Relaxed crystal structures

CaRu2Se5 (Pmmn), relaxed in r2SCAN:
{"group": "Pmmn", "origin": 2, "cell": {"a": 3.752, "b": 10.266, "c": 9.088}, "sites": [["Ca", "2a", 0.25, 0.25, 0.0801], ["Ru", "4e", 0.25, 0.5515, 0.3195], ["Se", "2b", 0.25, 0.75, 0.1812], ["Se", "4e", 0.25, 0.1202, 0.5228], ["Se", "4e", 0.25, 0.5427, 0.8347]]}

CaRu2Se5 (Pca21), relaxed in r2SCAN:
{"group": "Pca2_1", "cell": {"a": 5.981, "b": 18.29, "c": 5.991}, "sites": [["Ca", "4a", 0.4989, 0.0726, 0.1], ["Se", "4a", 0.5144, 0.0887, 0.603], ["Ru", "4a", 0.493, 0.2591, 0.5285], ["Se", "4a", 0.3793, 0.2226, 0.1576], ["Se", "4a", 0.6231, 0.2931, 0.9122], ["Ru", "4a", 0.501, 0.4184, 0.0413], ["Se", "4a", 0.3812, 0.3795, 0.4222], ["Se", "4a", 0.6205, 0.4581, 0.6625]]}

CaRu2Se5 (Cmc21), relaxed in r2SCAN:
{"group": "Cmc2_1", "cell": {"a": 90.521, "b": 5.969, "c": 5.974}, "sites": [["Ca", "4a", 0, 0.2489, 0.1], ["Se", "4a", 0, 0.2513, 0.6], ["Se", "8b", 0.0325, 0.2477, 0.0999], ["Ca", "8b", 0.0331, 0.2518, 0.5998], ["Ca", "8b", 0.0645, 0.2518, 0.1001], ["Se", "8b", 0.0666, 0.2594, 0.6026], ["Ru", "8b", 0.1024, 0.2431, 0.5284], ["Se", "8b", 0.0949, 0.1292, 0.1577], ["Se", "8b", 0.1093, 0.3726, 0.9124], ["Ru", "8b", 0.1346, 0.2508, 0.0416], ["Se", "8b", 0.1267, 0.131, 0.422], ["Se", "8b", 0.1426, 0.3704, 0.6623], ["Ru", "8b", 0.1676, 0.2499, 0.5422], ["Se", "8b", 0.1596, 0.1303, 0.1623], ["Se", "8b", 0.1755, 0.3696, 0.9227], ["Ru", "8b", 0.2005, 0.25, 0.0424], ["Se", "8b", 0.1926, 0.1302, 0.4225], ["Se", "8b", 0.2084, 0.3697, 0.6621], ["Ru", "8b", 0.2335, 0.25, 0.5424], ["Se", "8b", 0.2256, 0.1303, 0.1621], ["Se", "8b", 0.2414, 0.3697, 0.9227]]}

CaRu2Se5 (Pc), relaxed in r2SCAN:
{"group": "Pc", "cell": {"a": 18.338, "b": 5.985, "c": 5.995, "beta": 91.11}, "sites": [["Ca", "2a", 0, 0.2471, 0.55], ["Se", "2a", 0.0136, 0.2541, 0.0497], ["Ca", "2a", 0.1839, 0.2577, 0.039], ["Se", "2a", 0.1616, 0.2258, 0.5129], ["Se", "2a", 0.2755, 0.3704, 0.6885], ["Ru", "2a", 0.3946, 0.245, 0.5709], ["Se", "2a", 0.3551, 0.1273, 0.1966], ["Se", "2a", 0.4314, 0.3677, 0.9612], ["Ru", "2a", 0.5566, 0.2487, 0.0882], ["Se", "2a", 0.5186, 0.1307, 0.4662], ["Se", "2a", 0.5957, 0.3712, 0.7112], ["Ru", "2a", 0.7204, 0.2551, 0.5948], ["Se", "2a", 0.6797, 0.1274, 0.2129], ["Se", "2a", 0.7603, 0.359, 0.9759], ["Ru", "2a", 0.878, 0.2146, 0.0895], ["Se", "2a", 0.8455, 0.1551, 0.4758]]}

CaRu2Se5 (P-1), relaxed in r2SCAN:
{"group": "P-1", "cell": {"a": 8.517, "b": 8.443, "c": 21.143, "alpha": 85.85, "beta": 95.61, "gamma": 120.31}, "sites": [["Se", "1a", 0, 0, 0], ["Se", "1d", 0.5, 0, 0], ["Se", "1c", 0, 0.5, 0], ["Se", "1e", 0.5, 0.5, 0], ["Ca", "2i", 0.3489, 0.6644, 0.0665], ["Ca", "2i", 0.8428, 0.639, 0.1023], ["Ca", "2i", 0.3455, 0.1553, 0.0937], ["Ca", "2i", 0.8436, 0.1365, 0.0774], ["Ru", "2i", -0.0619, 0.0098, 0.2553], ["Ru", "2i", 0.4495, 0.0087, 0.2553], ["Ru", "2i", -0.0347, 0.5396, 0.2574], ["Ru", "2i", 0.4485, 0.5147, 0.2556], ["Se", "2i", 0.6154, 0.3603, 0.2169], ["Se", "2i", 0.1234, 0.9026, 0.1923], ["Se", "2i", -0.0449, 0.2954, 0.1952], ["Se", "2i", 0.6801, 0.7744, 0.1921], ["Se", "2i", 0.2498, 0.3889, 0.1582], ["Se", "2i", 0.5209, 0.9458, 0.1572], ["Se", "2i", 0.2938, 0.6818, 0.2805], ["Se", "2i", 0.314, 0.6762, 0.3972], ["Se", "2i", 0.951, 0.7614, 0.32], ["Se", "2i", 0.2157, 0.2544, 0.3163], ["Se", "2i", 0.7162, 0.0248, 0.3161], ["Se", "2i", 0.6398, 0.5955, 0.356], ["Se", "2i", 0.3839, 0.0958, 0.355], ["Se", "2i", 0.8859, 0.3441, 0.3542], ["Ru", "2i", 0.6491, 0.3404, 0.4175], ["Ru", "2i", 0.151, 0.3397, 0.418], ["Ru", "2i", 0.6506, 0.8413, 0.4187], ["Ru", "2i", 0.1493, 0.8401, 0.4193], ["Se", "2i", -0.0125, 0.0045, 0.4412], ["Se", "2i", 0.6558, 0.0823, 0.48], ["Se", "2i", 0.9158, 0.5814, 0.4808], ["Se", "2i", 0.4149, 0.3403, 0.4801]]}

CaRu2Se5 (Pmn21), relaxed in r2SCAN:
{"group": "Pmn2_1", "cell": {"a": 3.844, "b": 13.972, "c": 6.053}, "sites": [["Ca", "2a", 0, 0.0384, 0.72], ["Ru", "2a", 0, 0.7572, -0.2339], ["Ru", "2a", 0, 0.4133, -0.2432], ["Se", "2a", 0, 0.8217, 0.1399], ["Se", "2a", 0, 0.6863, 0.3922], ["Se", "2a", 0, 0.1127, 0.1806], ["Se", "2a", 0, 0.3397, 0.3798], ["Se", "2a", 0, 0.4874, 0.1289]]}

CaRu2Se5 (P21/m), relaxed in r2SCAN:
{"group": "P2_1/m", "cell": {"a": 6.925, "b": 10.689, "c": 9.307, "beta": 89.34}, "sites": [["Ca", "2e", 0.1182, 0.25, 0.0531], ["Ca", "2e", 0.6304, 0.25, 0.0917], ["Ru", "4f", 0.1613, 0.5523, 0.3312], ["Ru", "4f", 0.5862, 0.5525, 0.3171], ["Se", "2e", 0.1437, 0.75, 0.1919], ["Se", "2e", 0.6015, 0.75, 0.1822], ["Se", "4f", 0.1339, 0.1185, 0.523], ["Se", "4f", 0.6188, 0.1228, 0.4892], ["Se", "4f", 0.1191, 0.5269, 0.8275], ["Se", "4f", 0.6338, 0.5346, 0.8609]]}

CaRu2Se5 (P21), relaxed in r2SCAN:
{"group": "P2_1", "cell": {"a": 12.6, "b": 6.03, "c": 8.508, "beta": 90.18}, "sites": [["Ru", "2a", 0.0844, 0.5146, 0.126], ["Ru", "2a", 0.0782, 0.5172, 0.6259], ["Se", "2a", 0.0901, 0.1345, 0.2452], ["Se", "2a", 0.0858, 0.8934, 0.0031], ["Se", "2a", 0.1565, 0.8977, 0.6245], ["Se", "2a", 0.0004, 0.1395, 0.6259], ["Ru", "2a", 0.2465, 0, 0.8619], ["Ru", "2a", 0.2494, 0.025, 0.39], ["Se", "2a", 0.1686, 0.3845, 0.8756], ["Se", "2a", 0.3188, 0.6278, 0.8731], ["Se", "2a", 0.25, 0.6406, 0.2686], ["Se", "2a", 0.2454, 0.4034, 0.4949], ["Se", "2a", 0.3756, 0.0792, 0.1244], ["Se", "2a", 0.4045, 0.0243, 0.6249], ["Ca", "2a", 0.4543, 0.5407, 0.1221], ["Ca", "2a", 0.4556, 0.526, 0.628]]}

CaRu2Se5 (Pmn21), no spin, relaxed in r2SCAN:
{"group": "Pmn2_1", "cell": {"a": 3.834, "b": 70.648, "c": 5.983}, "sites": [["Ca", "2a", 0, 0.0149, 0.7], ["Se", "2a", 0, 0.0159, 0.2], ["Ca", "2a", 0, 0.9531, 0.7], ["Se", "2a", 0, 0.9545, 0.2], ["Ca", "2a", 0, 0.0758, 0.7], ["Se", "2a", 0, 0.0781, 0.2], ["Ca", "2a", 0, 0.8901, 0.7017], ["Se", "2a", 0, 0.8942, 0.1996], ["Ca", "2a", 0, 0.135, 0.7097], ["Se", "2a", 0, 0.1431, 0.1883], ["Ru", "2a", 0, 0.8264, 0.7495], ["Se", "2a", 0, 0.8381, 0.1268], ["Se", "2a", 0, 0.8118, 0.3741], ["Ru", "2a", 0, 0.208, 0.7364], ["Se", "2a", 0, 0.2224, 0.1082], ["Se", "2a", 0, 0.1928, 0.3589], ["Ru", "2a", 0, 0.7578, 0.7344], ["Se", "2a", 0, 0.7725, 0.1079], ["Se", "2a", 0, 0.7433, 0.3597], ["Ru", "2a", 0, 0.2766, 0.7341], ["Se", "2a", 0, 0.2911, 0.1081], ["Se", "2a", 0, 0.2621, 0.3602], ["Ru", "2a", 0, 0.6891, 0.7341], ["Se", "2a", 0, 0.7036, 0.1082], ["Se", "2a", 0, 0.6746, 0.36], ["Ru", "2a", 0, 0.3453, 0.7341], ["Se", "2a", 0, 0.3598, 0.1082], ["Se", "2a", 0, 0.3308, 0.36], ["Ru", "2a", 0, 0.6203, 0.734], ["Se", "2a", 0, 0.6348, 0.1081], ["Se", "2a", 0, 0.6058, 0.36], ["Ru", "2a", 0, 0.4141, 0.734], ["Se", "2a", 0, 0.4286, 0.1081], ["Se", "2a", 0, 0.3996, 0.36], ["Ru", "2a", 0, 0.5516, 0.734], ["Se", "2a", 0, 0.5661, 0.1081], ["Se", "2a", 0, 0.5371, 0.3599], ["Ru", "2a", 0, 0.4828, 0.734], ["Se", "2a", 0, 0.4973, 0.1081], ["Se", "2a", 0, 0.4683, 0.3599]]}

CaRu2Se5 (Pca21), relaxed in r2SCAN:
{"group": "Pca2_1", "cell": {"a": 5.97, "b": 36.302, "c": 5.977}, "sites": [["Ca", "4a", -0.0015, 0.1197, 0.0002], ["Ca", "4a", 0.0022, 0.958, 0], ["Ru", "4a", 0, 0.5411, 0.4433], ["Ru", "4a", -0.0001, 0.6233, 0.9431], ["Ru", "4a", 0.0008, 0.7056, 0.4426], ["Ru", "4a", 0.0069, 0.2142, 0.4293], ["Se", "4a", 0.0028, 0.0397, 0.0001], ["Se", "4a", 0.0099, 0.8747, 0.0029], ["Se", "4a", 0.1189, 0.2747, 0.323], ["Se", "4a", 0.1197, 0.6036, 0.3236], ["Se", "4a", 0.1197, 0.3569, 0.0633], ["Se", "4a", 0.1198, 0.4392, 0.3234], ["Se", "4a", 0.1197, 0.5214, 0.063], ["Se", "4a", 0.1208, 0.1955, 0.0586], ["Se", "4a", 0.1204, 0.6857, 0.0633], ["Se", "4a", 0.1227, 0.7687, 0.3133]]}
